Relaxed structures: Pca21 HfO2(100) on P-3m1 SrZn2P2(0001)

3 cells of HfO2(100) on 5 of SrZn2P2(0001), with [011] along [1-100]; the film is strained by −0.9% and −4.6% in the plane and +2.2% along its normal. The learned potential PET-MAD placed the film on the substrate, for up to three pairs of terminations. DFT then relaxed up to 6 Å on each side of the interface, with the rest of the substrate held and the rest of the film rigid, and the same atoms of each slab alone.

The interface (42 Hf, 84 O, 40 P, 20 Sr and 40 Zn atoms), relaxed in r2SCAN+rVV10:
226
Lattice="0 7.0461 0 -10.1701 -3.523 0 0 0 60.48" pbc="T T F"
Zn -8.138 -2.347 7.061
Zn -6.104 1.176 7.061
Zn -2.036 1.176 7.061
Zn -4.07 4.699 7.061
Zn -0.002 4.699 7.061
P -6.105 -1.174 7.408
P -8.139 2.349 7.408
P -4.071 2.349 7.408
P -0.003 2.349 7.408
P -2.037 5.872 7.408
Sr -8.138 0.001 9.474
Sr -4.07 0.001 9.474
Sr -0.002 0.001 9.474
Sr -6.104 3.524 9.474
Sr -2.036 3.524 9.474
P -8.137 -2.349 11.409
P -6.103 1.174 11.409
P -2.035 1.174 11.409
P -4.069 4.697 11.409
P -0.001 4.697 11.409
Zn -6.102 -1.174 12.073
Zn -8.136 2.349 12.073
Zn -4.068 2.349 12.073
Zn 0 2.349 12.073
Zn -2.034 5.872 12.073
Zn -8.136 -2.349 13.916
Zn -6.102 1.174 13.916
Zn -2.034 1.174 13.916
Zn -4.068 4.697 13.916
Zn 0 4.697 13.916
P -6.102 -1.174 14.583
P -8.136 2.349 14.583
P -4.068 2.349 14.583
P 0 2.349 14.583
P -2.034 5.872 14.583
Sr -8.136 0 16.534
Sr -4.068 0 16.534
Sr 0 0 16.534
Sr -6.102 3.523 16.534
Sr -2.034 3.523 16.534
P -8.136 -2.349 18.485
P -6.102 1.174 18.485
P -2.034 1.174 18.485
P -4.068 4.697 18.485
P 0 4.697 18.485
Zn -6.102 -1.174 19.152
Zn -8.136 2.349 19.152
Zn -4.068 2.349 19.152
Zn 0 2.349 19.152
Zn -2.034 5.872 19.152
Zn -8.136 -2.349 20.995
Zn -6.102 1.174 20.995
Zn -2.034 1.174 20.995
Zn -4.068 4.697 20.995
Zn 0 4.697 20.995
P -6.102 -1.174 21.662
P -8.136 2.349 21.662
P -4.068 2.349 21.662
P 0 2.349 21.662
P -2.034 5.872 21.662
Sr -8.136 0 23.613
Sr -4.068 0 23.613
Sr 0 0 23.613
Sr -6.102 3.523 23.613
Sr -2.034 3.523 23.613
P -8.136 -2.349 25.564
P -6.102 1.174 25.564
P -2.034 1.174 25.564
P -4.068 4.697 25.564
P 0 4.697 25.564
Zn -6.102 -1.174 26.231
Zn -8.136 2.349 26.231
Zn -4.068 2.349 26.231
Zn 0 2.349 26.231
Zn -2.034 5.872 26.231
Zn -8.136 -2.349 28.074
Zn -6.102 1.174 28.074
Zn -2.034 1.174 28.074
Zn -4.068 4.697 28.074
Zn 0 4.697 28.074
P -6.115 -1.168 28.721
P -4.064 2.358 28.714
P -2.012 5.866 28.746
P -10.163 -1.188 28.774
P -8.154 2.339 28.757
Sr -4.051 0.012 30.604
Sr -6.134 3.532 30.629
Sr -8.132 -0.014 30.74
Sr -2.025 3.5 30.691
Sr -10.164 3.501 30.786
P -4.129 4.71 32.419
P -6.018 1.209 32.509
P -2.087 1.106 32.761
P -8.083 -2.36 32.926
P -0.006 4.644 32.878
Zn -6.02 -1.059 33.119
Zn -4.066 2.473 33.096
Zn -2.188 5.811 33.212
Zn -8.017 2.307 33.253
Zn -0.054 2.256 33.286
O -3.188 -1.047 35.12
O -3.422 2.813 35.066
O -6.315 -0.82 35.155
O -7.16 2.398 35.191
O -10.003 2.971 35.197
O -0.315 2.577 35.275
Hf -3.242 0.891 35.648
Hf -10.115 1.049 35.705
Hf -6.861 4.338 35.652
Hf -6.677 0.8 36.291
Hf -3.374 4.388 36.292
Hf -10.124 -2.552 36.388
O -8.61 0.431 36.808
O -5.308 3.993 36.803
O -1.862 0.597 36.97
O -4.753 1.052 36.953
O -1.436 4.602 37.023
O -8.175 -2.452 37.09
O -9.96 2.858 37.836
O -3.194 2.912 37.818
O -6.551 -0.618 37.854
O -6.886 2.132 38.048
O -3.513 5.697 38.037
O -0.076 2.195 38.158
Hf -5.001 2.648 38.626
Hf -8.346 -0.837 38.696
Hf -1.598 6.164 38.654
Hf -5.066 -0.817 39.132
Hf -8.456 2.736 39.117
Hf -1.714 2.698 39.13
O -9.025 0.805 39.598
O -2.279 0.763 39.604
O -5.666 4.288 39.573
O -5.15 1.082 40.025
O -1.766 4.599 40.038
O -8.535 -2.433 40.056
O -6.856 -0.69 40.422
O -3.48 2.833 40.418
O -0.082 6.36 40.415
O -3.999 -0.998 40.92
O -7.389 2.525 40.92
O -0.609 2.525 40.92
Hf -10.159 1.013 41.404
Hf -3.379 1.013 41.404
Hf -6.769 4.536 41.404
Hf -10.038 -2.666 41.772
Hf -6.648 0.857 41.772
Hf -3.258 4.38 41.772
O -8.569 0.195 42.287
O -1.789 0.195 42.287
O -5.179 3.718 42.287
O -8.23 -2.752 42.861
O -4.84 0.771 42.861
O -1.45 4.294 42.861
O -6.534 -0.99 42.998
O -9.924 2.533 42.998
O -3.144 2.533 42.998
O -6.873 1.955 43.572
O -0.093 1.955 43.572
O -3.483 5.478 43.572
Hf -8.341 -0.906 44.086
Hf -4.952 2.618 44.086
Hf -1.561 6.141 44.086
Hf -5.073 -0.749 44.455
Hf -8.463 2.774 44.455
Hf -1.683 2.774 44.455
O -9.083 0.764 44.939
O -2.303 0.764 44.939
O -5.693 4.287 44.939
O -8.553 -2.437 45.517
O -5.163 1.086 45.517
O -1.772 4.609 45.517
O -6.858 -0.675 45.681
O -3.468 2.848 45.681
O -0.078 6.371 45.681
O -3.999 -0.998 46.259
O -7.389 2.525 46.259
O -0.609 2.525 46.259
Hf -10.159 1.013 46.743
Hf -3.379 1.013 46.743
Hf -6.769 4.536 46.743
Hf -10.038 -2.666 47.112
Hf -6.648 0.857 47.112
Hf -3.258 4.38 47.112
O -8.569 0.195 47.627
O -1.789 0.195 47.627
O -5.179 3.718 47.627
O -8.239 -2.754 48.16
O -4.849 0.769 48.16
O -1.459 4.292 48.16
O -6.552 -0.984 48.413
O -9.942 2.539 48.413
O -3.162 2.539 48.413
O -6.859 2.017 48.883
O -0.079 2.017 48.883
O -3.469 5.54 48.883
Hf -8.364 -0.918 49.458
Hf -4.974 2.605 49.458
Hf -1.584 6.128 49.458
Hf -5.067 -0.785 49.806
Hf -8.457 2.738 49.806
Hf -1.677 2.738 49.806
O -8.906 0.782 50.382
O -2.126 0.782 50.382
O -5.516 4.305 50.382
O -8.518 -2.495 50.749
O -5.128 1.028 50.749
O -1.738 4.551 50.749
O -6.801 -0.762 51.252
O -3.411 2.762 51.252
O -0.021 6.285 51.252
O -3.773 -0.937 51.558
O -7.163 2.586 51.558
O -0.383 2.586 51.558
Hf -3.409 0.916 52.219
Hf -6.8 4.439 52.219
Hf -0.019 4.439 52.219
Hf -10.096 -2.638 52.412
Hf -6.706 0.885 52.412
Hf -3.316 4.409 52.412
O -8.508 0.761 53.24
O -1.727 0.761 53.24
O -5.117 4.284 53.24
O -8.412 -2.55 53.403
O -5.021 0.973 53.403
O -1.631 4.496 53.403

The strained slab of Pca21 HfO2(100) alone (42 Hf and 84 O atoms), relaxed in r2SCAN+rVV10:
126
Lattice="0 7.0461 0 -10.1701 -3.523 0 0 0 32" pbc="T T F"
O -3.432 2.771 6.831
O -7.095 -2.06 6.976
O -6.415 1.488 7.04
O -0.028 2.704 6.963
O -9.211 2.806 7.145
O -4.303 -0.766 7.266
Hf -6.403 -0.373 7.77
Hf -9.914 1.001 7.84
Hf -3.52 1.138 7.904
Hf -7.112 3.182 7.882
Hf -10.012 -2.438 8.014
Hf -3.582 4.418 7.958
O -1.72 0.435 8.412
O -1.651 4.688 8.419
O -8.312 0.157 8.625
O -5.314 3.687 8.657
O -8.429 -2.801 9.295
O -4.843 0.752 9.356
O -3.164 2.681 9.459
O -6.508 -1.126 9.629
O -9.996 2.246 9.584
O -0.145 2.308 9.747
O -6.952 2.209 9.846
O -3.545 5.439 9.878
Hf -1.663 6.025 10.325
Hf -8.316 -0.919 10.486
Hf -5.035 2.624 10.478
Hf -5.054 -0.748 10.921
Hf -1.725 2.609 10.915
Hf -8.535 2.742 10.928
O -2.314 0.665 11.268
O -8.995 0.716 11.435
O -5.626 4.257 11.448
O -1.756 4.529 11.745
O -8.604 -2.439 11.93
O -5.197 1.096 11.954
O -6.846 -0.722 12.155
O -3.449 2.779 12.162
O -0.142 6.33 12.156
O -4.013 -1.04 12.693
O -7.403 2.484 12.693
O -0.623 2.484 12.693
Hf -3.393 0.972 13.177
Hf -6.783 4.495 13.177
Hf -0.003 4.495 13.177
Hf -10.052 -2.707 13.546
Hf -6.662 0.816 13.546
Hf -3.272 4.339 13.546
O -8.584 0.153 14.06
O -1.803 0.153 14.06
O -5.193 3.676 14.06
O -8.244 -2.793 14.634
O -4.854 0.73 14.634
O -1.464 4.253 14.634
O -6.548 -1.031 14.771
O -9.939 2.492 14.771
O -3.159 2.492 14.771
O -6.887 1.914 15.345
O -0.107 1.914 15.345
O -3.497 5.437 15.345
Hf -8.356 -0.947 15.859
Hf -4.966 2.576 15.859
Hf -1.576 6.099 15.859
Hf -5.087 -0.791 16.229
Hf -8.477 2.732 16.229
Hf -1.697 2.732 16.229
O -9.097 0.722 16.712
O -2.317 0.722 16.712
O -5.707 4.245 16.712
O -8.567 -2.478 17.29
O -5.177 1.045 17.29
O -1.787 4.568 17.29
O -6.872 -0.716 17.454
O -3.482 2.807 17.454
O -0.092 6.33 17.454
O -4.013 -1.04 18.032
O -7.403 2.484 18.032
O -0.623 2.484 18.032
Hf -3.393 0.972 18.516
Hf -6.783 4.495 18.516
Hf -0.003 4.495 18.516
Hf -10.052 -2.707 18.885
Hf -6.662 0.816 18.885
Hf -3.272 4.339 18.885
O -8.584 0.153 19.4
O -1.803 0.153 19.4
O -5.193 3.676 19.4
O -8.253 -2.795 19.934
O -4.863 0.728 19.934
O -1.473 4.251 19.934
O -6.566 -1.026 20.186
O -9.956 2.497 20.186
O -3.176 2.497 20.186
O -6.874 1.976 20.656
O -0.094 1.976 20.656
O -3.484 5.499 20.656
Hf -8.378 -0.96 21.231
Hf -4.988 2.563 21.231
Hf -1.598 6.086 21.231
Hf -5.081 -0.826 21.579
Hf -8.471 2.697 21.579
Hf -1.691 2.697 21.579
O -8.921 0.74 22.155
O -2.14 0.74 22.155
O -5.53 4.263 22.155
O -8.533 -2.537 22.522
O -5.143 0.986 22.522
O -1.752 4.51 22.522
O -6.815 -0.803 23.025
O -3.425 2.72 23.025
O -0.035 6.243 23.025
O -3.787 -0.978 23.331
O -7.177 2.545 23.331
O -0.397 2.545 23.331
Hf -3.424 0.875 23.992
Hf -6.814 4.398 23.992
Hf -0.034 4.398 23.992
Hf -10.111 -2.679 24.185
Hf -6.721 0.844 24.185
Hf -3.331 4.367 24.185
O -8.522 0.72 25.014
O -1.742 0.72 25.014
O -5.132 4.243 25.014
O -8.426 -2.591 25.176
O -5.036 0.932 25.176
O -1.646 4.455 25.176
